Relaxed structures: Fm-3m NaI(100) on I41/a SrAu2O4(112)

6 cells of NaI(100) on 2 of SrAu2O4(112), with [011] along [1-10]; the film is strained by −0.8% and −3.2% in the plane and +1.1% along its normal. The learned potential PET-MAD placed the film on the substrate, for up to three pairs of terminations. DFT then relaxed up to 6 Å on each side of the interface, with the rest of the substrate held and the rest of the film rigid, and the same atoms of each slab alone.

The interface (48 Au, 36 I, 36 Na, 96 O and 24 Sr atoms), relaxed in r2SCAN+rVV10:
240
Lattice="0 8.7336 0 -13.4289 0 0 0 0 51.2" pbc="T T F"
O -9.652 4.119 6.621
O -2.938 4.119 6.621
Au -10.817 5.666 6.93
Au -4.103 5.666 6.93
O -8.907 0.526 7.243
O -2.192 0.526 7.243
O -7.386 6.73 7.468
O -0.671 6.73 7.468
Sr -10.781 2.082 8.044
Sr -4.066 2.082 8.044
Sr -7.633 4.288 8.109
Sr -0.918 4.288 8.109
O -11.74 4.522 8.247
O -5.025 4.522 8.247
Au -12.424 7.515 8.155
Au -5.71 7.515 8.155
Au -9.063 7.584 8.165
Au -2.348 7.584 8.165
O -13.303 1.968 8.405
O -6.588 1.968 8.405
O -10.75 8.35 8.914
O -4.036 8.35 8.914
O -9.236 5.892 9.349
O -2.521 5.892 9.349
O -8.897 2.78 9.732
O -2.183 2.78 9.732
Au -7.68 1.173 9.825
Au -0.966 1.173 9.825
Au -11.114 5.421 9.936
Au -4.4 5.421 9.936
O -13.31 8.263 9.945
O -6.596 8.263 9.945
O -12.981 4.975 10.484
O -6.266 4.975 10.484
O -11.356 2.492 10.757
O -4.641 2.492 10.757
Sr -11.333 0.029 11.443
Sr -4.619 0.029 11.443
O -8.75 0.346 11.37
O -2.035 0.346 11.37
Au -13.04 3.276 11.522
Au -9.679 3.277 11.502
Au -6.326 3.276 11.522
Au -2.965 3.277 11.502
Sr -7.989 6.606 11.451
Sr -1.274 6.606 11.451
O -10.591 6.275 11.657
O -3.877 6.275 11.657
O -8.002 4.071 12.276
O -1.287 4.071 12.276
O -13.111 1.599 12.618
O -6.396 1.599 12.618
O -12.726 7.134 13.067
O -6.012 7.134 13.067
Au -8.261 1.092 13.167
Au -1.547 1.092 13.167
Au -11.619 5.459 13.167
Au -4.904 5.459 13.167
O -10.511 3.783 13.266
O -3.796 3.783 13.266
O -10.126 0.584 13.715
O -3.412 0.584 13.715
O -8.521 6.846 14.058
O -1.807 6.846 14.058
O -12.636 4.662 14.706
O -5.921 4.662 14.706
Sr -11.877 2.183 14.825
Sr -5.163 2.183 14.825
Sr -8.52 4.367 14.825
Sr -1.806 4.367 14.825
Au -10.199 7.642 14.825
Au -6.841 7.642 14.825
Au -3.484 7.642 14.825
Au -0.127 7.642 14.825
O -7.762 1.888 14.945
O -1.047 1.888 14.945
O -11.876 8.438 15.593
O -5.162 8.438 15.593
O -10.271 5.966 15.935
O -3.556 5.966 15.935
O -9.887 2.767 16.384
O -3.172 2.767 16.384
Au -8.779 1.092 16.484
Au -2.064 1.092 16.484
Au -12.136 5.459 16.484
Au -5.421 5.459 16.484
O -7.671 8.15 16.584
O -0.956 8.15 16.584
O -7.286 4.951 17.032
O -0.572 4.951 17.032
O -12.396 2.479 17.375
O -5.681 2.479 17.375
O -9.796 0.295 18.023
O -3.081 0.295 18.023
Sr -12.395 0 18.142
Sr -5.68 0 18.142
Au -10.716 3.275 18.142
Au -7.359 3.275 18.142
Au -4.001 3.275 18.142
Au -0.644 3.275 18.142
Sr -9.037 6.55 18.142
Sr -2.323 6.55 18.142
O -11.636 6.255 18.262
O -4.922 6.255 18.262
O -9.036 4.071 18.91
O -2.322 4.071 18.91
O -7.431 1.599 19.252
O -0.716 1.599 19.252
O -7.046 7.134 19.701
O -0.332 7.134 19.701
Au -9.296 1.092 19.801
Au -2.581 1.092 19.801
Au -12.653 5.459 19.801
Au -5.939 5.459 19.801
O -11.545 3.783 19.901
O -4.831 3.783 19.901
O -11.161 0.584 20.35
O -4.446 0.584 20.35
O -9.556 6.846 20.692
O -2.841 6.846 20.692
Sr -6.221 2.203 21.427
Sr -2.803 4.362 21.442
O -6.928 4.678 21.367
O -0.231 4.675 21.366
Au -11.24 7.641 21.436
Au -7.875 7.638 21.442
Au -1.17 7.643 21.445
O -8.718 1.895 21.538
Sr -12.887 2.232 21.466
Sr -9.531 4.375 21.457
Au -4.512 7.646 21.45
O -2.115 1.854 21.617
O -6.192 8.442 22.212
O -12.925 8.453 22.173
O -4.549 5.958 22.548
O -11.303 5.989 22.566
O -10.881 2.771 22.779
Au -9.845 1.125 22.955
O -4.243 2.725 22.992
Au -3.107 1.091 23.192
Au -13.134 5.47 23.174
Au -6.396 5.474 23.157
O -8.717 8.175 23.164
O -1.998 8.154 23.235
O -8.279 5.037 23.677
O -1.548 4.912 23.766
O -13.264 2.53 24.227
O -6.917 2.509 24.184
O -11.036 0.362 24.427
Sr -13.408 8.703 24.62
Sr -3.387 6.523 24.673
Sr -10.145 6.735 24.705
Sr -6.79 8.547 24.699
Au -5.126 3.191 24.761
O -4.044 0.382 24.867
Au -1.585 3.248 24.871
O -5.885 6.206 24.946
O -12.714 6.31 24.927
Au -11.577 3.427 24.978
Au -8.36 3.649 25.09
O -3.41 4.017 25.451
Au -9.994 1.371 25.786
O -10.039 4.517 25.751
O -1.571 1.513 25.959
O -8.893 8.491 26.148
Au -3.496 1.42 26.599
Na -13.135 5.006 26.73
O -8.644 2.492 26.756
Na -5.169 5.171 26.949
O -3.716 6.846 27.228
I -6.018 1.844 27.286
Na -9.464 4.356 27.948
I -1.863 6.906 27.889
Na -0.57 0.975 28.115
Na -9.23 0.266 28.343
I -11.886 7.251 28.338
I -7.37 6.507 28.54
I -2.8 2.936 28.647
I -11.819 2.779 28.676
Na -4.801 8.057 28.747
Na -11.751 6.896 31.531
I -5.012 0.333 31.613
I -9.421 0.394 31.579
I -0.589 0.352 31.651
Na -11.774 2.544 31.738
I -9.511 4.695 31.706
I -4.986 4.746 31.69
I -0.578 4.727 31.724
Na -7.301 6.832 31.713
Na -2.774 2.544 31.826
Na -7.228 2.611 31.819
Na -2.71 6.865 31.853
Na -9.495 0.353 34.934
Na -5.019 0.353 34.934
Na -0.543 0.353 34.934
I -11.734 2.536 34.934
I -7.257 2.536 34.934
I -2.781 2.536 34.934
Na -9.495 4.72 34.934
Na -5.019 4.72 34.934
Na -0.543 4.72 34.934
I -11.734 6.903 34.934
I -7.257 6.903 34.934
I -2.781 6.903 34.934
I -9.495 0.353 38.16
I -5.019 0.353 38.16
I -0.543 0.353 38.16
Na -11.734 2.536 38.16
Na -7.257 2.536 38.16
Na -2.781 2.536 38.16
I -9.495 4.72 38.16
I -5.019 4.72 38.16
I -0.543 4.72 38.16
Na -11.734 6.903 38.16
Na -7.257 6.903 38.16
Na -2.781 6.903 38.16
I -11.731 2.536 41.34
I -7.255 2.536 41.34
I -2.779 2.536 41.34
I -11.731 6.903 41.34
I -7.255 6.903 41.34
I -2.779 6.903 41.34
Na -9.487 0.355 41.413
Na -5.011 0.355 41.413
Na -0.535 0.355 41.413
Na -9.487 4.722 41.413
Na -5.011 4.722 41.413
Na -0.535 4.722 41.413
Na -11.726 2.538 44.456
Na -7.25 2.538 44.456
Na -2.773 2.538 44.456
Na -11.726 6.904 44.456
Na -7.25 6.904 44.456
Na -2.773 6.904 44.456
I -9.489 0.353 44.653
I -5.012 0.353 44.653
I -0.536 0.353 44.653
I -9.489 4.72 44.653
I -5.012 4.72 44.653
I -0.536 4.72 44.653

The strained slab of Fm-3m NaI(100) alone (36 I and 36 Na atoms), relaxed in r2SCAN+rVV10:
72
Lattice="0 8.7336 0 -13.4289 0 0 0 0 30.24" pbc="T T F"
I -7.267 2.54 7.022
I -2.792 2.549 7.03
I -11.736 2.554 7.02
I -11.735 6.918 7.017
I -7.262 6.919 7.021
I -2.782 6.92 7.022
Na -9.502 0.371 7.214
Na -5.02 0.363 7.222
Na -0.541 0.368 7.204
Na -9.497 4.729 7.213
Na -5.033 4.733 7.226
Na -0.545 4.743 7.226
Na -11.742 2.547 10.244
Na -7.257 2.547 10.246
Na -2.784 2.547 10.24
Na -11.737 6.913 10.246
Na -2.782 6.916 10.246
I -9.502 0.367 10.322
I -5.025 0.362 10.329
I -0.549 0.362 10.321
I -9.502 4.731 10.324
I -5.025 4.732 10.326
I -0.549 4.732 10.332
Na -7.265 6.916 10.251
Na -9.503 0.365 13.504
Na -5.027 0.365 13.504
Na -0.55 0.365 13.504
I -11.741 2.549 13.504
I -7.265 2.549 13.504
I -2.788 2.549 13.504
Na -9.503 4.732 13.504
Na -5.027 4.732 13.504
Na -0.55 4.732 13.504
I -11.741 6.915 13.504
I -7.265 6.915 13.504
I -2.788 6.915 13.504
I -9.503 0.365 16.73
I -5.027 0.365 16.73
I -0.55 0.365 16.73
Na -11.741 2.549 16.73
Na -7.265 2.549 16.73
Na -2.788 2.549 16.73
I -9.503 4.732 16.73
I -5.027 4.732 16.73
I -0.55 4.732 16.73
Na -11.741 6.915 16.73
Na -7.265 6.915 16.73
Na -2.788 6.915 16.73
I -11.739 2.549 19.91
I -7.262 2.549 19.91
I -2.786 2.549 19.91
I -11.739 6.915 19.91
I -7.262 6.915 19.91
I -2.786 6.915 19.91
Na -9.495 0.368 19.983
Na -5.019 0.368 19.983
Na -0.542 0.368 19.983
Na -9.495 4.734 19.983
Na -5.019 4.734 19.983
Na -0.542 4.734 19.983
Na -11.733 2.55 23.026
Na -7.257 2.55 23.026
Na -2.781 2.55 23.026
Na -11.733 6.917 23.026
Na -7.257 6.917 23.026
Na -2.781 6.917 23.026
I -9.496 0.366 23.223
I -5.02 0.366 23.223
I -0.543 0.366 23.223
I -9.496 4.732 23.223
I -5.02 4.732 23.223
I -0.543 4.732 23.223
